Relaxed point defects in SnSr3Nb8O24 (P1)

Each is one defect in a periodic cell, named by the atoms that it adds and removes. Nearby atoms may have rearranged, and its site needn't be the most stable one. Unless it was free, the lattice is the bulk crystal's, which may come from another functional.

One O vacancy (Nb16O47Sn2Sr6, charge +2), loosely relaxed in r2SCAN:
71
Lattice="7.6893 -5.6349 -0.0029 -7.6897 -5.6355 -0.0059 0.0613 0.0587 -11.0369" pbc="T T T"
O -0.203 -9.221 -10.877
O -3.549 -3.954 -10.764
O -0.269 -4.006 -10.762
O 4.172 -4.051 -10.743
Sn -5.622 -5.678 -10.584
Sn 2.265 -5.276 -10.606
O -1.848 -7.559 -9.646
O -1.823 -1.975 -9.581
Nb -3.604 -8.207 -9.406
Nb 4.052 -8.193 -9.436
O 2.012 -3.134 -9.419
Nb 0.125 -2.698 -9.43
O 1.988 -8.473 -9.337
Nb 0.139 -8.212 -9.262
O -4.286 -6.404 -8.753
O 0.357 -6.337 -8.754
O 3.515 -6.274 -8.799
O 0.494 -0.761 -8.752
O -3.4 -3.58 -7.853
O -0.398 -9.22 -7.799
O -0.363 -3.554 -7.802
O 4.349 -3.553 -7.814
O 5.812 -5.889 -7.186
O -1.933 -5.849 -7.15
Nb -0.039 -11.146 -7.147
Nb -3.983 -5.417 -7.079
Nb -0.072 -5.444 -7.075
Nb 3.723 -5.41 -7.085
O -5.769 -4.799 -6.973
O 1.935 -4.826 -6.956
Sr -1.897 -8.227 -5.85
Sr -1.918 -2.632 -5.933
O -4.117 -6.852 -5.792
O 0.297 -6.864 -5.809
O 3.603 -6.862 -5.832
O 0.339 -1.285 -5.814
O -0.253 -10.088 -5.263
O -3.583 -4.383 -5.254
O -0.248 -4.407 -5.224
O 4.158 -4.395 -5.243
Sr 1.941 -8.646 -5.117
Sr 1.977 -3.071 -5.101
O 5.818 -6.481 -4.125
O -1.905 -6.389 -4.077
Nb 0.128 -0.281 -4.043
Nb -3.681 -5.802 -3.917
Nb 0.115 -5.802 -3.903
Nb 4.047 -5.836 -3.929
O 1.972 -5.423 -3.868
O -5.764 -5.387 -3.848
O 0.342 -7.727 -3.268
O -4.235 -7.654 -3.195
O 3.477 -7.652 -3.223
O 0.447 -2.117 -3.216
O -0.486 -10.601 -2.355
O -0.368 -4.912 -2.272
O -3.477 -4.794 -2.304
O 4.348 -4.813 -2.336
Nb -0.14 -8.858 -1.79
O -1.885 -8.087 -1.615
Nb -4.011 -2.951 -1.565
Nb -0.062 -3.008 -1.592
Nb 3.735 -3.016 -1.605
O -1.895 -2.565 -1.629
O 1.832 -8.985 -1.446
O 1.971 -3.652 -1.41
Sr -1.995 -5.777 -0.418
O 3.653 -7.125 -0.284
Sr 5.846 -5.871 -0.301
O 0.368 -1.619 -0.263
O -4.17 -7.21 -0.248

One Sr vacancy (Nb16O48Sn2Sr5, charge -2), loosely relaxed in r2SCAN:
71
Lattice="7.6893 -5.6349 -0.0029 -7.6897 -5.6355 -0.0059 0.0613 0.0587 -11.0369" pbc="T T T"
O -0.135 -9.669 -10.778
O 4.097 -4.038 -10.768
O -3.406 -3.936 -10.781
O -0.288 -3.945 -10.763
Sn -6.02 -5.45 -10.69
Sn 2.258 -5.472 -10.648
O -1.842 -7.614 -9.624
Nb -3.641 -8.224 -9.48
Nb 0.167 -8.248 -9.461
Nb 4.103 -8.179 -9.467
O -1.823 -1.971 -9.479
Nb 0.129 -2.624 -9.44
O 2.005 -8.625 -9.341
O 1.996 -2.98 -9.339
O 0.492 -0.678 -8.758
O -4.184 -6.408 -8.676
O 0.453 -6.368 -8.69
O 3.455 -6.33 -8.75
O -0.369 -9.185 -7.849
O -3.391 -3.57 -7.841
O -0.331 -3.552 -7.816
O 4.326 -3.575 -7.843
O 5.797 -5.851 -7.158
Nb -0.031 -11.066 -7.138
O -1.885 -5.812 -7.136
Nb -3.963 -5.392 -7.106
Nb -0.016 -5.444 -7.097
Nb 3.744 -5.396 -7.091
O -5.748 -4.77 -6.923
O 1.956 -4.773 -6.915
Sr -1.885 -8.213 -5.963
Sr -1.879 -2.6 -5.972
O -4.082 -6.857 -5.808
O 0.323 -6.863 -5.797
O 3.599 -6.867 -5.83
O 0.332 -1.223 -5.846
O -0.253 -10.017 -5.263
O -3.531 -4.369 -5.221
O -0.238 -4.38 -5.209
O 4.167 -4.382 -5.247
Sr 1.951 -8.648 -5.061
Sr 1.965 -3.009 -5.071
O 5.824 -6.475 -4.154
O -1.871 -6.453 -4.108
Nb -3.67 -5.836 -3.933
Nb 0.103 -5.797 -3.897
Nb 4.045 -5.833 -3.92
O -5.724 -5.42 -3.915
O 1.972 -5.42 -3.896
Nb 0.086 -0.162 -3.937
O -4.235 -7.658 -3.199
O 0.418 -7.682 -3.175
O 3.459 -7.651 -3.189
O 0.42 -2.046 -3.206
O -0.364 -10.464 -2.404
O 4.281 -4.793 -2.396
O -3.419 -4.865 -2.321
O -0.384 -4.865 -2.312
O -1.939 -2.646 -1.702
Nb -0.116 -8.646 -1.569
O -1.932 -8.166 -1.643
Nb -3.994 -3.021 -1.559
Nb 3.688 -3.037 -1.559
Nb -0.11 -2.944 -1.582
O 1.921 -9.287 -1.479
O 1.906 -3.628 -1.472
Sr -1.914 -5.858 -0.398
O -4.114 -7.224 -0.264
O 0.293 -7.236 -0.262
O 3.465 -7.225 -0.251
O 0.367 -1.589 -0.26

One Sr vacancy (Nb16O48Sn2Sr5, charge -1, atomic moments summing to 0.9 μB), loosely relaxed in r2SCAN:
71
Lattice="7.6893 -5.6349 -0.0029 -7.6897 -5.6355 -0.0059 0.0613 0.0587 -11.0369" pbc="T T T"
O -0.107 -9.735 -10.77
O -3.392 -3.954 -10.754
O 4.074 -3.992 -10.773
O -0.264 -3.887 -10.775
Sn -6.141 -5.421 -10.734
Sn 2.311 -5.461 -10.65
O -1.837 -7.633 -9.639
Nb -3.65 -8.193 -9.463
Nb 4.119 -8.186 -9.459
O -1.813 -1.948 -9.481
O 2.012 -8.695 -9.361
Nb 0.188 -8.233 -9.443
Nb 0.133 -2.6 -9.429
O 1.993 -2.951 -9.328
O 3.45 -6.336 -8.752
O 0.547 -0.603 -8.837
O -4.189 -6.361 -8.715
O 0.473 -6.399 -8.669
O -0.367 -9.18 -7.85
O -3.38 -3.553 -7.825
O 4.31 -3.563 -7.845
O -0.317 -3.544 -7.821
Nb -0.028 -11.056 -7.155
O 5.809 -5.854 -7.183
O -1.878 -5.806 -7.151
Nb -3.964 -5.381 -7.114
Nb -0.016 -5.443 -7.082
Nb 3.744 -5.401 -7.087
O -5.744 -4.766 -6.925
O 1.959 -4.781 -6.92
Sr -1.891 -8.215 -5.965
Sr -1.874 -2.596 -5.962
O 0.336 -1.217 -5.871
O 0.318 -6.866 -5.784
O 3.603 -6.866 -5.823
O -4.074 -6.848 -5.824
O -0.253 -10.021 -5.287
O -3.527 -4.366 -5.219
O -0.231 -4.391 -5.208
O 4.169 -4.391 -5.241
Sr 1.957 -8.648 -5.074
Sr 1.97 -3.008 -5.084
O -1.864 -6.468 -4.096
O 5.815 -6.478 -4.14
Nb 0.087 -0.158 -3.957
Nb -3.66 -5.829 -3.942
Nb 0.106 -5.812 -3.897
Nb 4.04 -5.831 -3.905
O -5.727 -5.425 -3.917
O 1.969 -5.44 -3.893
O -4.241 -7.652 -3.209
O 0.4 -2.05 -3.226
O 0.448 -7.708 -3.137
O 3.426 -7.671 -3.144
O -0.368 -10.472 -2.414
O 4.251 -4.772 -2.392
O -3.403 -4.874 -2.323
O -0.381 -4.848 -2.318
O -1.956 -2.67 -1.677
Nb -0.14 -8.669 -1.567
O -1.941 -8.173 -1.616
Nb 3.659 -3.001 -1.561
Nb -0.114 -2.942 -1.61
O 1.889 -3.611 -1.483
Nb -3.997 -3.052 -1.545
O 1.934 -9.483 -1.338
Sr -1.9 -5.85 -0.386
O 3.455 -7.251 -0.25
O -4.187 -7.159 -0.269
O 0.403 -1.516 -0.3
O 0.296 -7.283 -0.249

One Nb vacancy (Nb15O48Sn2Sr6, charge -5), loosely relaxed in r2SCAN:
71
Lattice="7.6893 -5.6349 -0.0029 -7.6897 -5.6355 -0.0059 0.0613 0.0587 -11.0369" pbc="T T T"
Sn -5.386 -5.128 -10.949
O -0.284 -3.969 -10.771
O -0.322 -9.646 -10.736
O 4.183 -4.067 -10.692
Sn 2.285 -5.472 -10.561
O -3.43 -4.188 -10.539
Nb 4.052 -8.191 -9.64
O -1.841 -7.558 -9.6
O -1.826 -1.935 -9.596
O 1.98 -8.704 -9.468
Nb 0.114 -8.291 -9.477
Nb -3.656 -8.154 -9.463
Nb 0.159 -2.584 -9.506
O 2.017 -2.966 -9.343
O -4.182 -6.365 -8.672
O 0.451 -6.407 -8.676
O 0.428 -0.73 -8.661
O 3.428 -6.371 -8.603
O -0.357 -3.546 -7.879
O 4.329 -3.53 -7.851
O -0.376 -9.159 -7.827
O -3.43 -3.512 -7.796
O -1.885 -5.786 -7.154
Nb -0.006 -11.061 -7.108
O 5.788 -5.795 -7.144
Nb -0.001 -5.411 -7.141
Nb -3.929 -5.31 -7.096
Nb 3.757 -5.347 -7.018
O -5.769 -4.754 -6.901
O 1.923 -4.721 -6.935
Sr -1.929 -2.569 -6.015
Sr -1.923 -8.202 -5.931
O -4.089 -6.84 -5.857
O 3.566 -6.867 -5.819
O 0.33 -6.832 -5.816
O 0.296 -1.238 -5.832
O 4.131 -4.37 -5.254
O -0.258 -10.008 -5.216
O -3.53 -4.352 -5.191
O -0.283 -4.334 -5.247
Sr 1.976 -2.997 -5.091
Sr 1.953 -8.669 -5.005
O 5.803 -6.475 -4.159
O -1.876 -6.435 -4.161
Nb 0.014 -5.771 -3.96
Nb 3.885 -6.002 -3.852
Nb -3.758 -5.811 -3.867
O -5.76 -5.437 -3.913
O 1.915 -5.332 -3.905
Nb -0.012 -0.209 -3.918
O -4.21 -7.748 -3.253
O 3.338 -7.609 -3.291
O 0.402 -7.649 -3.223
O 0.507 -2.054 -3.234
O -0.464 -10.536 -2.359
O -0.416 -4.864 -2.335
O 4.282 -4.92 -2.276
O -3.446 -5.198 -2.215
O -1.774 -2.413 -1.713
Nb 0.099 -8.64 -1.599
O -1.911 -8.285 -1.624
Nb 3.795 -3.07 -1.617
Nb -0.073 -2.969 -1.59
O 1.778 -9.411 -1.423
O 1.993 -3.652 -1.413
Sr -1.87 -5.877 -0.461
Sr 5.782 -5.912 -0.46
O -4.073 -7.251 -0.267
O 0.302 -7.236 -0.262
O 0.344 -1.587 -0.242
O 3.561 -7.075 -0.069

One Nb vacancy (Nb15O48Sn2Sr6, charge -4, atomic moments summing to 0.9 μB), loosely relaxed in r2SCAN:
71
Lattice="7.6893 -5.6349 -0.0029 -7.6897 -5.6355 -0.0059 0.0613 0.0587 -11.0369" pbc="T T T"
Sn -5.25 -5.245 -10.867
O -0.237 -3.934 -10.781
O -0.413 -9.637 -10.708
O 4.178 -3.977 -10.714
Sn 2.236 -5.426 -10.599
O -3.476 -4.229 -10.556
Nb 4.037 -8.17 -9.643
O -1.85 -7.522 -9.612
O -1.841 -1.968 -9.635
O 1.967 -8.841 -9.488
Nb 0.127 -8.317 -9.473
Nb 0.178 -2.572 -9.482
Nb -3.639 -8.126 -9.432
O 2.022 -2.958 -9.339
O -4.253 -6.295 -8.76
O 0.462 -6.43 -8.673
O 0.424 -0.703 -8.688
O 3.42 -6.455 -8.571
O -0.347 -3.546 -7.883
O 4.317 -3.514 -7.855
O -0.389 -9.148 -7.812
O -3.422 -3.516 -7.812
O -1.893 -5.796 -7.181
O 5.78 -5.796 -7.165
Nb -0.018 -11.05 -7.115
Nb -0.007 -5.434 -7.143
Nb -3.939 -5.294 -7.107
Nb 3.748 -5.364 -7.011
O 1.923 -4.735 -6.955
O -5.774 -4.756 -6.907
Sr -1.924 -2.575 -6.016
Sr -1.928 -8.204 -5.919
O -4.084 -6.834 -5.882
O 3.563 -6.874 -5.805
O 0.324 -6.839 -5.808
O 0.288 -1.23 -5.841
O 4.126 -4.383 -5.271
O -0.259 -10.006 -5.224
O -3.532 -4.352 -5.216
O -0.278 -4.349 -5.245
Sr 1.974 -3 -5.111
Sr 1.949 -8.665 -5.011
O 5.8 -6.48 -4.16
O -1.867 -6.443 -4.143
Nb 0.008 -5.774 -3.951
Nb -3.766 -5.794 -3.874
O -5.76 -5.424 -3.909
O 1.921 -5.349 -3.908
Nb -0.024 -0.204 -3.931
Nb 3.874 -6.016 -3.849
O 3.344 -7.619 -3.264
O -4.206 -7.733 -3.25
O 0.435 -7.677 -3.165
O 0.528 -2.045 -3.242
O -0.508 -10.528 -2.379
O 4.285 -4.88 -2.293
O -0.381 -4.828 -2.34
O -3.417 -5.161 -2.242
O -1.744 -2.392 -1.684
Nb 0.088 -8.686 -1.573
O -1.894 -8.263 -1.588
Nb 3.802 -3.058 -1.63
Nb -0.038 -2.925 -1.59
O 2.018 -3.66 -1.391
O 1.721 -9.633 -1.277
Sr 5.768 -5.903 -0.459
Sr -1.823 -5.841 -0.479
O 0.35 -7.27 -0.254
O -4.141 -7.123 -0.29
O 0.419 -1.526 -0.242
O 3.529 -7.06 -0.062

One Sn vacancy (Nb16O48SnSr6, charge -2), loosely relaxed in r2SCAN:
71
Lattice="7.6893 -5.6349 -0.0029 -7.6897 -5.6355 -0.0059 0.0613 0.0587 -11.0369" pbc="T T T"
O -0.244 -9.666 -10.77
O -3.456 -4.028 -10.773
O 4.264 -3.952 -10.789
O -0.286 -3.947 -10.786
Sn -5.739 -5.601 -10.618
O -1.856 -7.565 -9.58
O -1.841 -1.938 -9.581
Nb -3.632 -8.238 -9.473
Nb 0.178 -8.233 -9.492
Nb 4.041 -8.21 -9.494
Nb 0.126 -2.658 -9.456
O 2.009 -8.662 -9.378
O 2.002 -2.837 -9.376
O 0.438 -0.685 -8.751
O -4.184 -6.335 -8.734
O 0.423 -6.406 -8.641
O 3.503 -6.431 -8.642
O -0.357 -9.18 -7.864
O -3.364 -3.568 -7.85
O 4.304 -3.581 -7.845
O -0.349 -3.55 -7.834
Nb -0.027 -11.054 -7.144
O -1.891 -5.802 -7.114
O 5.795 -5.809 -7.128
Nb -3.945 -5.386 -7.111
Nb -0.007 -5.444 -7.104
Nb 3.72 -5.411 -7.108
O -5.741 -4.769 -6.925
O 1.94 -4.75 -6.899
Sr -1.882 -8.219 -5.974
Sr -1.886 -2.584 -5.957
O -4.086 -6.852 -5.817
O 0.329 -6.851 -5.781
O 3.588 -6.856 -5.791
O 0.322 -1.204 -5.822
O -0.248 -9.999 -5.231
O -3.536 -4.367 -5.218
O -0.247 -4.366 -5.197
O 4.16 -4.37 -5.212
Sr 1.957 -8.651 -5.068
Sr 1.958 -2.997 -5.063
O -1.869 -6.455 -4.118
O 5.811 -6.455 -4.125
Nb -3.656 -5.834 -3.93
Nb 0.106 -5.796 -3.917
Nb 4.021 -5.839 -3.941
O -5.728 -5.404 -3.876
O 1.965 -5.388 -3.87
Nb 0.091 -0.146 -3.925
O -4.216 -7.662 -3.205
O 0.426 -7.683 -3.195
O 3.456 -7.667 -3.199
O 0.4 -2.044 -3.219
O -0.425 -10.518 -2.332
O -3.381 -4.852 -2.327
O -0.424 -4.861 -2.324
O 4.297 -4.852 -2.329
O -1.931 -8.188 -1.674
O -1.92 -2.539 -1.676
Nb -0.082 -8.61 -1.569
Nb 3.675 -3.062 -1.571
Nb -0.084 -2.995 -1.606
O 1.905 -9.278 -1.467
O 1.896 -3.565 -1.511
Nb -4.009 -3.019 -1.549
Sr -1.886 -5.877 -0.392
Sr 5.732 -5.869 -0.396
O 0.244 -7.257 -0.259
O 3.604 -7.258 -0.262
O -4.157 -7.201 -0.285
O 0.312 -1.559 -0.285

One interstitial O atom (Nb16O49Sn2Sr6, charge -2), loosely relaxed in r2SCAN:
73
Lattice="7.6893 -5.6349 -0.0029 -7.6897 -5.6355 -0.0059 0.0613 0.0587 -11.0369" pbc="T T T"
O -0.278 -9.625 -10.883
O -3.475 -4.009 -10.837
O -0.173 -4.031 -10.804
O 4.228 -3.964 -10.84
Sn 1.66 -5.414 -10.714
O -1.881 -7.593 -9.661
Nb 0.114 -8.28 -9.527
Nb 4.017 -8.283 -9.49
Nb -3.665 -8.241 -9.482
O -1.892 -2.019 -9.549
O 1.961 -8.588 -9.413
O 1.987 -3.097 -9.368
Nb 0.13 -2.639 -9.338
O 0.445 -6.337 -8.841
O -4.221 -6.45 -8.717
O 3.508 -6.431 -8.731
O 0.45 -0.872 -8.532
O -0.38 -9.19 -7.909
O -3.369 -3.635 -7.877
O 4.321 -3.609 -7.882
O -0.423 -3.633 -7.79
O -1.896 -5.946 -7.207
Nb -3.961 -5.441 -7.159
O 5.8 -5.829 -7.129
Nb -0.04 -5.54 -7.139
Nb 3.753 -5.46 -7.149
Nb -0.023 -11.025 -7.013
O 1.949 -4.856 -6.983
O -5.725 -4.764 -6.969
Sr -1.871 -8.272 -5.936
O 0.333 -6.933 -5.869
Sr -1.821 -2.603 -5.863
O -4.076 -6.889 -5.844
O 3.624 -6.888 -5.82
O 0.374 -1.23 -5.768
O -0.248 -4.476 -5.321
O -3.476 -4.402 -5.28
O 4.141 -4.384 -5.266
O -0.196 -10.066 -5.243
Sr 1.96 -3.082 -5.211
Sr 1.956 -8.684 -5.079
O -1.862 -6.471 -4.133
O 5.825 -6.376 -4.115
Nb -3.673 -5.845 -4.002
Nb 4.025 -5.83 -3.979
O -5.673 -5.398 -4.038
Nb 0.08 -5.755 -3.911
O 1.965 -5.392 -3.915
Nb 0.195 -0.39 -3.828
O 0.074 -2.442 -3.613
O -4.238 -7.704 -3.276
O 3.496 -7.672 -3.242
O 0.438 -7.635 -3.24
O -0.565 -10.301 -2.542
O -3.412 -4.862 -2.37
O -0.391 -4.817 -2.354
O 4.271 -4.85 -2.34
O 0.942 -0.981 -2.038
Nb -0.149 -8.631 -1.714
O -1.978 -8.079 -1.689
O 1.883 -9.252 -1.563
Nb -3.997 -3.029 -1.601
Nb 3.698 -3.04 -1.636
Nb -0.013 -2.81 -1.649
O -1.899 -2.511 -1.631
O 1.877 -3.598 -1.485
Sr 5.677 -5.881 -0.359
Sr -1.945 -5.826 -0.449
O 3.549 -7.254 -0.308
O -4.212 -7.227 -0.325
O 0.264 -7.183 -0.316
Sn -5.962 -5.716 -0.166
O 0.119 -1.598 -0.005

One interstitial O atom (Nb16O49Sn2Sr6, charge -1, atomic moments summing to 0.8 μB), loosely relaxed in r2SCAN:
73
Lattice="7.6893 -5.6349 -0.0029 -7.6897 -5.6355 -0.0059 0.0613 0.0587 -11.0369" pbc="T T T"
O -0.165 -9.71 -10.877
O 4.187 -3.904 -10.856
O -3.524 -4.05 -10.811
O -0.165 -3.992 -10.815
Sn 1.671 -5.383 -10.694
O -1.881 -7.626 -9.685
O -1.881 -2.03 -9.585
Nb 0.135 -8.292 -9.524
Nb 4.022 -8.293 -9.484
Nb -3.684 -8.207 -9.46
O 1.974 -8.586 -9.376
O 1.981 -3.113 -9.366
Nb 0.131 -2.624 -9.324
O 0.437 -6.349 -8.84
O -4.235 -6.423 -8.736
O 3.521 -6.428 -8.742
O 0.457 -0.861 -8.536
O -0.386 -9.189 -7.909
O -3.352 -3.627 -7.867
O 4.306 -3.594 -7.883
O -0.406 -3.623 -7.787
O -1.898 -5.943 -7.216
Nb 3.745 -5.458 -7.155
Nb -3.967 -5.429 -7.158
O 5.795 -5.825 -7.136
Nb -0.046 -5.546 -7.134
Nb -0.033 -11.021 -7.023
O 1.945 -4.862 -6.988
O -5.728 -4.761 -6.967
Sr -1.878 -8.27 -5.937
O 0.325 -6.932 -5.859
Sr -1.825 -2.602 -5.869
O -4.074 -6.88 -5.847
O 3.619 -6.882 -5.814
O 0.359 -1.225 -5.77
O -0.253 -4.481 -5.31
O -3.472 -4.398 -5.283
O 4.136 -4.384 -5.266
O -0.205 -10.066 -5.24
Sr 1.95 -3.078 -5.218
Sr 1.952 -8.679 -5.09
O -1.859 -6.483 -4.118
O 5.806 -6.386 -4.101
O -5.675 -5.39 -4.05
Nb -3.66 -5.837 -4.01
Nb 4.016 -5.827 -3.989
Nb 0.08 -5.757 -3.903
O 1.96 -5.399 -3.911
Nb 0.193 -0.367 -3.856
O 0.068 -2.423 -3.596
O -4.233 -7.697 -3.278
O 0.462 -7.656 -3.206
O 3.462 -7.682 -3.209
O -0.566 -10.332 -2.522
O -3.393 -4.866 -2.371
O -0.388 -4.805 -2.35
O 4.252 -4.826 -2.345
O 1.01 -0.987 -2.071
Nb -0.148 -8.642 -1.701
Nb 3.686 -3.037 -1.65
O -1.977 -8.103 -1.649
Nb -3.962 -3.034 -1.598
Nb -0.002 -2.806 -1.648
O -1.909 -2.524 -1.598
O 1.905 -9.428 -1.498
O 1.867 -3.596 -1.49
O -4.298 -7.128 -0.352
Sr -1.931 -5.817 -0.434
Sn -5.972 -5.706 -0.354
O 3.538 -7.275 -0.309
O 0.277 -7.223 -0.31
Sr 5.649 -5.857 -0.33
O 0.181 -1.54 -0.015

One interstitial Sr atom (Nb16O48Sn2Sr7, charge +2), loosely relaxed in r2SCAN:
73
Lattice="7.6893 -5.6349 -0.0029 -7.6897 -5.6355 -0.0059 0.0613 0.0587 -11.0369" pbc="T T T"
O -0.186 -9.605 -10.712
O -3.54 -3.983 -10.695
O -0.229 -4.046 -10.719
O 4.247 -4.037 -10.715
Sn 1.934 -5.578 -10.587
Sr -5.692 -5.246 -10.065
O -1.846 -1.947 -9.556
O -1.85 -7.566 -9.545
Nb -3.654 -8.255 -9.407
Nb 0.071 -8.196 -9.411
Nb 4.051 -8.172 -9.417
Nb 0.128 -2.656 -9.399
O 1.975 -8.504 -9.325
O 2.004 -2.962 -9.323
O 0.458 -6.28 -8.709
O 3.465 -6.321 -8.69
O -4.136 -6.42 -8.605
O 0.39 -0.759 -8.646
O -0.358 -9.189 -7.826
O -3.407 -3.567 -7.816
O 4.326 -3.573 -7.782
O -0.374 -3.532 -7.781
Nb -0.076 -11.052 -7.117
O -1.88 -5.792 -7.074
O 5.768 -5.815 -7.097
Nb -3.925 -5.374 -7.053
Nb -0.008 -5.409 -7.071
Nb 3.703 -5.381 -7.064
O -5.747 -4.812 -6.966
O 1.937 -4.722 -6.859
Sr -1.893 -8.189 -5.973
Sr -1.913 -2.577 -5.959
O 0.334 -6.816 -5.761
O 3.573 -6.823 -5.757
O -4.071 -6.839 -5.721
O 0.27 -1.192 -5.746
O -0.294 -9.942 -5.239
O -3.525 -4.326 -5.204
O -0.248 -4.346 -5.155
O 4.153 -4.345 -5.159
Sr 1.941 -8.644 -5.086
Sr 1.939 -2.945 -5.015
O -1.845 -6.482 -4.076
O 5.77 -6.497 -4.075
Nb -3.581 -5.812 -3.999
Nb -0.149 -0.131 -4.033
Nb 0.095 -5.776 -3.902
Nb 3.909 -5.787 -3.912
O -5.776 -5.404 -3.903
O 1.97 -5.339 -3.802
O 0.452 -7.665 -3.169
O 3.426 -7.654 -3.165
O -4.294 -7.531 -3.009
O 0.481 -1.911 -3
O -0.338 -10.497 -2.321
O -3.512 -4.872 -2.295
O -0.431 -4.901 -2.282
O 4.339 -4.882 -2.283
Sn -5.765 -6.06 -1.893
Nb -0.043 -8.59 -1.578
O -1.906 -8.224 -1.616
Nb -3.974 -2.98 -1.555
O -1.947 -2.62 -1.605
Nb -0.093 -3.06 -1.502
Nb 3.76 -3.118 -1.469
O 1.912 -9.249 -1.379
O 1.93 -3.616 -1.424
Sr -1.968 -5.861 -0.358
Sr 5.816 -5.864 -0.358
O -4.098 -7.268 -0.187
O 0.301 -7.173 -0.245
O 3.55 -7.183 -0.238
O 0.261 -1.631 -0.204

One interstitial Sr atom (Nb16O48Sn2Sr7, charge +3, atomic moments summing to 0.9 μB), relaxed in r2SCAN:
73
Lattice="7.6893 -5.6349 -0.0029 -7.6897 -5.6355 -0.0059 0.0613 0.0587 -11.0369" pbc="T T T"
O -0.202 -9.605 -10.691
O -3.52 -3.985 -10.675
O -0.226 -3.984 -10.741
O 4.23 -3.986 -10.736
Sn 1.944 -5.59 -10.572
Sr -5.693 -5.223 -10.072
O -1.863 -7.551 -9.579
O -1.839 -1.928 -9.59
Nb -3.662 -8.216 -9.397
Nb 0.075 -8.192 -9.407
Nb 4.064 -8.171 -9.411
Nb 0.136 -2.616 -9.387
O 1.974 -8.493 -9.313
O 2 -2.931 -9.331
O 0.443 -6.265 -8.725
O 3.476 -6.309 -8.706
O -4.139 -6.397 -8.608
O 0.382 -0.733 -8.649
O -0.366 -9.173 -7.814
O -3.398 -3.553 -7.805
O 4.314 -3.557 -7.802
O -0.358 -3.518 -7.794
Nb -0.076 -11.029 -7.11
O -1.881 -5.782 -7.071
O 5.771 -5.802 -7.088
Nb -0.009 -5.407 -7.076
Nb 3.706 -5.383 -7.069
Nb -3.924 -5.359 -7.048
O -5.746 -4.803 -6.958
O 1.94 -4.729 -6.868
Sr -1.901 -8.187 -5.975
Sr -1.902 -2.574 -5.958
O 0.33 -6.819 -5.763
O 3.576 -6.826 -5.759
O -4.074 -6.825 -5.709
O 0.275 -1.174 -5.729
O -0.3 -9.931 -5.217
O -0.245 -4.354 -5.157
O 4.15 -4.352 -5.161
O -3.517 -4.316 -5.189
Sr 1.94 -8.642 -5.079
Sr 1.936 -2.947 -5.028
O -1.843 -6.503 -4.061
O 5.765 -6.515 -4.057
Nb -3.568 -5.804 -4.001
Nb -0.174 -0.13 -4.031
Nb 0.095 -5.797 -3.915
Nb 3.892 -5.799 -3.923
O -5.771 -5.385 -3.853
O 1.969 -5.357 -3.806
O 0.474 -7.682 -3.141
O 3.408 -7.674 -3.134
O -4.343 -7.497 -2.982
O 0.526 -1.876 -2.971
O -0.307 -10.551 -2.279
O -3.534 -4.93 -2.26
O -0.425 -4.892 -2.299
O 4.335 -4.883 -2.296
Sn -5.759 -6.122 -1.928
Nb -0.039 -8.622 -1.567
O -1.895 -8.26 -1.621
O -1.96 -2.658 -1.602
Nb -0.089 -3.081 -1.507
Nb 3.75 -3.144 -1.477
Nb -3.973 -3.011 -1.543
O 1.926 -3.642 -1.449
O 1.922 -9.459 -1.349
Sr -1.957 -5.858 -0.371
Sr 5.81 -5.853 -0.365
O -4.186 -7.197 -0.258
O 0.334 -7.201 -0.255
O 0.355 -1.559 -0.274
O 3.512 -7.213 -0.249

One interstitial Nb atom (Nb17O48Sn2Sr6, charge +5), loosely relaxed in r2SCAN:
73
Lattice="7.6893 -5.6349 -0.0029 -7.6897 -5.6355 -0.0059 0.0613 0.0587 -11.0369" pbc="T T T"
O -0.215 -9.494 -10.832
O -3.483 -3.853 -10.815
O -0.198 -4.006 -10.729
O 4.154 -4.031 -10.701
Sn -5.725 -5.674 -10.626
Sn 2.032 -5.102 -10.052
O -1.817 -7.562 -9.668
O -1.872 -1.921 -9.643
O 2.008 -8.496 -9.411
Nb -3.603 -8.209 -9.43
Nb 0.131 -8.187 -9.419
Nb 3.959 -8.168 -9.403
Nb -0.007 -2.59 -9.436
O 1.982 -3.122 -9.338
O -4.236 -6.388 -8.758
O 3.481 -6.252 -8.798
O 0.493 -6.245 -8.818
O 0.499 -0.722 -8.761
O -0.3 -9.149 -7.882
O -3.395 -3.54 -7.876
O -0.382 -3.555 -7.831
O 4.344 -3.558 -7.82
O -1.882 -5.847 -7.184
O 5.821 -5.824 -7.177
Nb -0.002 -11.086 -7.14
Nb -3.968 -5.421 -7.124
Nb -0.056 -5.413 -7.131
Nb 3.781 -5.368 -7.056
O -5.728 -4.782 -6.957
O 1.966 -4.83 -6.975
Sr -1.871 -8.248 -5.967
Sr -1.89 -2.59 -5.979
O -4.081 -6.866 -5.82
O 0.313 -6.828 -5.778
O 3.622 -6.845 -5.769
O 0.332 -1.229 -5.82
O -0.241 -4.342 -5.255
O -0.218 -10.043 -5.249
O -3.527 -4.402 -5.245
O 4.152 -4.364 -5.224
Sr 1.955 -8.634 -5.105
Sr 1.964 -3.033 -5.102
O -1.875 -6.522 -4.085
O 5.836 -6.522 -4.094
Nb -3.751 -5.861 -3.999
Nb -0.088 -5.793 -4.04
Nb 4.101 -5.842 -3.988
Nb 0.122 -0.228 -3.992
O -5.703 -5.424 -3.877
O 1.935 -5.437 -3.687
O -4.257 -7.703 -3.175
O 0.479 -2.091 -3.181
O 0.616 -7.483 -2.966
O 3.258 -7.462 -2.979
O -0.417 -10.544 -2.382
O -3.334 -4.894 -2.37
O -0.267 -4.982 -2.259
O 4.226 -4.953 -2.282
O -1.959 -8.301 -1.663
Nb 1.913 -6.177 -1.679
O -1.881 -2.639 -1.671
Nb -0.1 -8.783 -1.627
Nb -3.968 -3.209 -1.594
Nb 3.732 -3.059 -1.592
Nb -0.056 -3.03 -1.61
O 1.927 -9.351 -1.549
O 1.97 -4.023 -1.491
O 0.505 -7.108 -0.511
O 3.352 -7.072 -0.516
Sr 5.752 -5.863 -0.409
Sr -1.896 -5.847 -0.41
O -4.231 -7.283 -0.283
O 0.397 -1.639 -0.286
